Relaxed structures from a DFT study of these cases:
- a single Rh adatom on bare monoclinic HfO2(-111)
- a 2-atom Rh cluster on bare monoclinic HfO2(-111)
- a 3-atom Rh cluster on bare monoclinic HfO2(-111)
- a 4-atom Rh cluster on bare monoclinic HfO2(-111)
- a 5-atom Rh cluster on bare monoclinic HfO2(-111)
- a 6-atom Rh cluster on bare monoclinic HfO2(-111)

They can include metastable forms and reference structures, such as a clean host or a free molecule. Learned potentials proposed many of the starting structures, and made any amorphous part.

A slab (Hf36O72Rh6), relaxed in PBEsol with the first 36 atoms held:
114
Lattice="11.8704 0 0 -4.9449 11.0328 0 0 0 27.3" pbc="T T F"
O 7.924 3.174 2
O 2.319 6.852 2
O -3.286 10.529 2
O 10.59 0.416 2.448
O 4.985 4.093 2.448
O -0.62 7.771 2.448
O 4.385 0.5 2.553
O -1.22 4.177 2.553
O 5.045 7.855 2.553
O 8.164 0.628 2.949
Hf 9.442 2.306 2.904
O 2.559 4.306 2.949
Hf 3.837 5.984 2.904
O -3.046 7.983 2.949
Hf -1.768 9.662 2.904
O 1.771 1.988 3.136
O 8.036 5.665 3.136
O 2.431 9.343 3.136
Hf 3.79 2.556 3.16
Hf -1.815 6.234 3.16
Hf 4.451 9.911 3.16
Hf 6.25 0.095 3.445
Hf 0.579 0.316 3.425
Hf 0.645 3.772 3.445
Hf 6.844 3.994 3.425
Hf 6.91 7.45 3.445
Hf 1.239 7.671 3.425
O 5.826 2.098 3.943
O 0.221 5.776 3.943
O 6.486 9.454 3.943
O -0.571 2.208 4.154
O 5.695 5.886 4.154
O 0.09 9.564 4.154
O 8.513 3.06 4.492
O 2.908 6.738 4.492
O -2.697 10.416 4.492
O 3.729 2.862 5.136
O -1.866 6.569 5.129
O 4.378 10.236 5.119
O 6.622 0.183 5.492
O 1.033 3.857 5.498
O 7.288 7.51 5.505
O 0.226 0.272 5.718
O 6.498 3.935 5.728
O 0.893 7.615 5.729
Hf 5.481 2.014 6.028
Hf -0.119 5.696 6.018
Hf 6.139 9.383 6.056
O -1.391 4.107 6.19
O 4.227 0.424 6.276
Hf -0.287 2.235 6.267
Hf 5.982 5.908 6.288
O 4.889 7.766 6.256
Hf 0.386 9.595 6.288
Hf 8.539 3.529 6.476
O 4.017 5.346 6.531
Hf 2.932 7.208 6.488
Hf -2.683 10.871 6.507
O 9.632 1.696 6.563
O -1.547 9.023 6.568
Hf 8.376 0.08 6.738
Hf 2.771 3.756 6.738
Hf -2.836 7.459 6.743
O 8.039 5.508 7.049
O 2.425 9.187 7.042
O 1.756 1.826 7.053
O -3.95 9.291 7.209
O 7.214 1.91 7.287
O 1.623 5.602 7.285
O 4.541 2.93 7.643
O -1.079 6.544 7.627
O 5.132 10.328 7.568
O -0.26 2.724 8.283
O 5.941 6.118 8.338
O 0.407 9.959 8.33
O 8.782 3.565 8.61
O 3.218 7.27 8.634
O -2.404 10.945 8.686
O 2.432 3.663 8.819
O -3.201 7.306 8.812
O 3.058 11 8.868
O 6.174 8.727 9.194
Hf 1.409 1.77 9.315
Hf 7.582 2 9.327
Hf 7.722 5.403 9.269
Hf 2.021 5.66 9.333
Hf 2.023 9.086 9.329
O 0.094 0.139 9.436
Hf -3.696 9.304 9.403
Hf 4.492 3.284 9.61
Hf -1.108 6.786 9.591
Hf 5.059 10.583 9.618
O 0.904 7.406 9.715
O 5.641 1.468 9.762
O 6.516 3.781 9.807
O 0.13 5.074 9.848
Hf 5.065 7.181 9.845
Hf -1.201 3.415 9.879
Hf -0.586 10.88 9.88
O -1.542 8.806 9.996
O 9.437 1.62 10.199
O 3.878 5.267 10.226
O -2.321 5.278 10.314
O 3.227 1.862 10.446
O 3.85 8.956 10.451
O 0.293 2.499 10.79
O 6.731 6.407 10.809
O 1.072 9.956 10.867
Rh -4.568 10.558 11.533
Rh -2.326 9.008 11.832
Rh 2.616 0.518 11.922
Rh 7.369 8.043 11.859
Rh 5.22 9.216 11.968
Rh -0.278 10.186 12.351

A slab (Hf36O72Rh6), relaxed in rev-vdW-DF2 with the first 36 atoms held:
114
Lattice="11.8704 0 0 -4.9449 11.0328 0 0 0 27.3" pbc="T T F"
O 7.924 3.174 2
O 2.319 6.852 2
O -3.286 10.529 2
O 10.59 0.416 2.448
O 4.985 4.093 2.448
O -0.62 7.771 2.448
O 4.385 0.5 2.553
O -1.22 4.177 2.553
O 5.045 7.855 2.553
O 8.164 0.628 2.949
Hf 9.442 2.306 2.904
O 2.559 4.306 2.949
Hf 3.837 5.984 2.904
O -3.046 7.983 2.949
Hf -1.768 9.662 2.904
O 1.771 1.988 3.136
O 8.036 5.665 3.136
O 2.431 9.343 3.136
Hf 3.79 2.556 3.16
Hf -1.815 6.234 3.16
Hf 4.451 9.911 3.16
Hf 6.25 0.095 3.445
Hf 0.579 0.316 3.425
Hf 0.645 3.772 3.445
Hf 6.844 3.994 3.425
Hf 6.91 7.45 3.445
Hf 1.239 7.671 3.425
O 5.826 2.098 3.943
O 0.221 5.776 3.943
O 6.486 9.454 3.943
O -0.571 2.208 4.154
O 5.695 5.886 4.154
O 0.09 9.564 4.154
O 8.513 3.06 4.492
O 2.908 6.738 4.492
O -2.697 10.416 4.492
O -1.871 6.572 5.146
O 4.375 10.236 5.133
O 3.725 2.861 5.151
O 6.626 0.184 5.506
O 1.037 3.857 5.512
O 7.294 7.513 5.52
O 0.224 0.27 5.739
O 6.495 3.934 5.748
O 0.888 7.612 5.75
Hf 5.481 2.016 6.049
Hf -0.12 5.699 6.04
Hf 6.142 9.385 6.076
O -1.393 4.106 6.215
O 4.223 0.423 6.3
Hf -0.288 2.236 6.293
Hf 5.981 5.907 6.313
O 4.889 7.766 6.285
Hf 0.384 9.595 6.313
Hf 8.536 3.525 6.497
O 4.014 5.34 6.545
Hf 2.929 7.201 6.507
Hf -2.687 10.862 6.531
O 9.631 1.69 6.58
O -1.552 9.017 6.586
Hf 8.375 0.07 6.765
Hf 2.768 3.748 6.765
Hf -2.841 7.45 6.778
O 1.757 1.821 7.084
O 8.038 5.506 7.083
O 2.425 9.184 7.068
O 7.209 1.904 7.325
O 1.614 5.595 7.325
O -3.959 9.285 7.26
O 5.132 10.309 7.609
O 4.549 2.929 7.684
O -1.081 6.529 7.675
O -0.266 2.723 8.326
O 5.928 6.1 8.382
O 0.399 9.954 8.37
O 8.788 3.56 8.646
O 3.22 7.259 8.664
O -2.399 10.941 8.737
O 2.433 3.656 8.863
O -3.205 7.302 8.869
O 3.061 10.99 8.91
Hf 7.717 5.397 9.328
O 6.176 8.714 9.275
Hf 1.409 1.763 9.361
Hf 7.583 1.99 9.38
Hf 2.015 5.653 9.387
Hf 2.024 9.079 9.372
O 0.093 0.133 9.476
Hf -3.697 9.303 9.479
Hf 4.493 3.277 9.666
Hf -1.115 6.784 9.651
Hf 5.062 10.568 9.674
O 5.64 1.454 9.805
O 0.9 7.403 9.777
Hf -1.207 3.404 9.944
O 6.52 3.771 9.883
O 0.125 5.062 9.904
Hf 5.053 7.159 9.911
Hf -0.59 10.866 9.949
O -1.548 8.806 10.078
O 9.431 1.61 10.277
O 3.865 5.264 10.308
O -2.33 5.269 10.391
O 3.228 1.851 10.506
O 3.845 8.936 10.507
O 0.299 2.484 10.857
O 6.724 6.394 10.876
O 1.09 9.957 10.922
Rh -4.574 10.557 11.648
Rh 7.363 8.03 11.975
Rh -2.309 8.998 11.952
Rh 2.633 0.528 12.051
Rh 5.186 9.213 12.074
Rh -0.231 10.194 12.455

A slab (Hf36O72Rh6, net moment 2 μB), relaxed in PBEsol with the first 36 atoms held:
114
Lattice="11.8704 0 0 -4.9449 11.0328 0 0 0 27.3" pbc="T T F"
O 7.924 3.174 2
O 2.319 6.852 2
O -3.286 10.529 2
O 10.59 0.416 2.448
O 4.985 4.093 2.448
O -0.62 7.771 2.448
O 4.385 0.5 2.553
O -1.22 4.177 2.553
O 5.045 7.855 2.553
O 8.164 0.628 2.949
Hf 9.442 2.306 2.904
O 2.559 4.306 2.949
Hf 3.837 5.984 2.904
O -3.046 7.983 2.949
Hf -1.768 9.662 2.904
O 1.771 1.988 3.136
O 8.036 5.665 3.136
O 2.431 9.343 3.136
Hf 3.79 2.556 3.16
Hf -1.815 6.234 3.16
Hf 4.451 9.911 3.16
Hf 6.25 0.095 3.445
Hf 0.579 0.316 3.425
Hf 0.645 3.772 3.445
Hf 6.844 3.994 3.425
Hf 6.91 7.45 3.445
Hf 1.239 7.671 3.425
O 5.826 2.098 3.943
O 0.221 5.776 3.943
O 6.486 9.454 3.943
O -0.571 2.208 4.154
O 5.695 5.886 4.154
O 0.09 9.564 4.154
O 8.513 3.06 4.492
O 2.908 6.738 4.492
O -2.697 10.416 4.492
O 3.734 2.875 5.13
O -1.87 6.58 5.134
O 4.395 10.255 5.122
O 6.632 0.182 5.496
O 1.028 3.862 5.491
O 7.296 7.524 5.503
O 0.222 0.269 5.721
O 6.497 3.94 5.726
O 0.887 7.616 5.734
Hf 5.486 2.014 6.026
Hf -0.128 5.697 6.019
Hf 6.147 9.379 6.041
O 4.22 0.426 6.235
O -1.4 4.103 6.17
O 4.883 7.771 6.21
Hf -0.292 2.242 6.268
Hf 5.987 5.917 6.277
Hf 0.386 9.599 6.297
Hf 8.533 3.544 6.492
Hf 2.93 7.211 6.485
Hf -2.683 10.876 6.493
O 9.647 1.678 6.6
O 4.027 5.349 6.554
O -1.552 9.032 6.597
Hf 8.377 0.069 6.742
Hf 2.77 3.767 6.721
Hf -2.841 7.452 6.768
O 1.751 1.837 7.027
O 2.44 9.183 7.031
O 8.02 5.518 7.061
O -3.965 9.294 7.234
O 7.222 1.922 7.275
O 1.61 5.594 7.277
O 4.533 2.918 7.63
O -1.093 6.526 7.641
O 5.109 10.201 7.613
O -0.222 2.811 8.274
O 5.947 6.281 8.308
O 0.472 10.034 8.312
O 8.822 3.568 8.614
O 3.192 7.249 8.615
O 2.587 0 8.674
O 2.439 3.672 8.805
O -3.208 7.347 8.843
O 3.071 11.024 8.854
O 0.072 0.185 9.257
Hf 1.44 1.8 9.263
Hf 7.597 2.015 9.317
Hf 1.995 5.659 9.324
Hf 2.065 9.083 9.337
Hf 7.677 5.496 9.364
Hf -3.579 9.402 9.394
Hf 4.509 3.292 9.593
Hf -1.115 6.815 9.606
O 6.285 8.777 9.598
Hf 5.049 10.572 9.615
O 6.515 3.806 9.733
O 0.904 7.411 9.702
O 5.67 1.487 9.785
O -1.462 8.846 9.846
Hf -1.237 3.432 9.854
O 0.127 5.062 9.894
Hf 5.019 7.129 9.864
Hf -0.554 10.878 9.876
O 9.433 1.624 10.22
O 3.862 5.281 10.222
O -2.336 5.297 10.322
O 3.912 8.988 10.344
O 3.266 1.908 10.441
O 0.237 2.405 10.808
O 6.609 6.387 10.808
O 1.089 9.943 10.879
Rh 0.413 0.294 11.378
Rh 7.029 8.933 11.612
Rh -2.338 9.15 11.73
Rh 2.77 0.679 12.056
Rh -0.245 10.253 12.352
Rh -3.659 10.277 13.472

A slab (Hf36O72Rh6, net moment 2 μB), relaxed in rev-vdW-DF2 with the first 36 atoms held:
114
Lattice="11.8704 0 0 -4.9449 11.0328 0 0 0 27.3" pbc="T T F"
O 7.924 3.174 2
O 2.319 6.852 2
O -3.286 10.529 2
O 10.59 0.416 2.448
O 4.985 4.093 2.448
O -0.62 7.771 2.448
O 4.385 0.5 2.553
O -1.22 4.177 2.553
O 5.045 7.855 2.553
O 8.164 0.628 2.949
Hf 9.442 2.306 2.904
O 2.559 4.306 2.949
Hf 3.837 5.984 2.904
O -3.046 7.983 2.949
Hf -1.768 9.662 2.904
O 1.771 1.988 3.136
O 8.036 5.665 3.136
O 2.431 9.343 3.136
Hf 3.79 2.556 3.16
Hf -1.815 6.234 3.16
Hf 4.451 9.911 3.16
Hf 6.25 0.095 3.445
Hf 0.579 0.316 3.425
Hf 0.645 3.772 3.445
Hf 6.844 3.994 3.425
Hf 6.91 7.45 3.445
Hf 1.239 7.671 3.425
O 5.826 2.098 3.943
O 0.221 5.776 3.943
O 6.486 9.454 3.943
O -0.571 2.208 4.154
O 5.695 5.886 4.154
O 0.09 9.564 4.154
O 8.513 3.06 4.492
O 2.908 6.738 4.492
O -2.697 10.416 4.492
O 3.73 2.878 5.144
O -1.873 6.584 5.15
O 4.392 10.256 5.136
O 6.636 0.184 5.51
O 1.034 3.863 5.505
O 7.302 7.525 5.518
O 0.22 0.266 5.744
O 6.494 3.939 5.745
O 0.882 7.614 5.755
Hf 5.485 2.018 6.047
Hf -0.129 5.702 6.041
Hf 6.15 9.379 6.063
O -1.401 4.102 6.192
O 4.881 7.769 6.229
O 4.215 0.427 6.256
Hf -0.29 2.243 6.293
Hf 5.987 5.917 6.302
Hf 0.384 9.601 6.323
Hf 8.531 3.54 6.516
Hf 2.928 7.205 6.505
Hf -2.686 10.869 6.517
O 9.647 1.672 6.626
O 4.025 5.343 6.57
O -1.555 9.027 6.62
Hf 8.374 0.064 6.765
Hf 2.768 3.757 6.751
Hf -2.845 7.443 6.804
O 1.752 1.833 7.059
O 8.02 5.514 7.093
O 2.44 9.18 7.056
O 7.215 1.919 7.313
O 1.602 5.588 7.316
O -3.973 9.287 7.282
O 4.538 2.911 7.673
O -1.092 6.517 7.687
O 5.115 10.194 7.652
O -0.234 2.797 8.32
O 0.464 10.033 8.348
O 5.939 6.266 8.353
O 3.198 7.245 8.647
O 8.827 3.562 8.652
O -2.358 11.03 8.717
O 2.44 3.666 8.85
O -3.211 7.34 8.899
O 3.072 11.019 8.89
O 0.072 0.18 9.323
Hf 1.437 1.794 9.32
Hf 7.594 2.008 9.369
Hf 7.677 5.489 9.429
Hf 1.993 5.654 9.377
Hf 2.065 9.081 9.382
Hf -3.584 9.398 9.462
Hf 4.505 3.284 9.651
Hf -1.118 6.812 9.667
O 6.286 8.768 9.661
Hf 5.046 10.566 9.663
O 5.668 1.475 9.83
O 6.515 3.799 9.804
O 0.905 7.41 9.763
Hf -1.237 3.425 9.921
Hf 5.014 7.122 9.92
O -1.459 8.846 9.9
Hf -0.561 10.868 9.943
O 0.125 5.055 9.953
O 9.428 1.611 10.292
O 3.853 5.28 10.299
O -2.344 5.288 10.408
O 3.906 8.982 10.412
O 3.263 1.896 10.505
O 0.251 2.41 10.877
O 6.608 6.381 10.878
O 1.103 9.949 10.931
Rh 0.417 0.273 11.492
Rh 7.034 8.899 11.723
Rh -2.318 9.124 11.821
Rh 2.788 0.674 12.174
Rh -0.203 10.241 12.451
Rh -3.644 10.236 13.605
